Relaxed crystal structures

Li4CrF7 (F-43m), relaxed in r2SCAN+U:
{"group": "F-43m", "cell": {"a": 8.232}, "sites": [["Li", "16e", 0.3738, 0.3738, 0.3738], ["Cr", "4a", 0, 0, 0], ["F", "4c", 0.25, 0.25, 0.25], ["F", "24f", 0.2348, 0, 0]]}
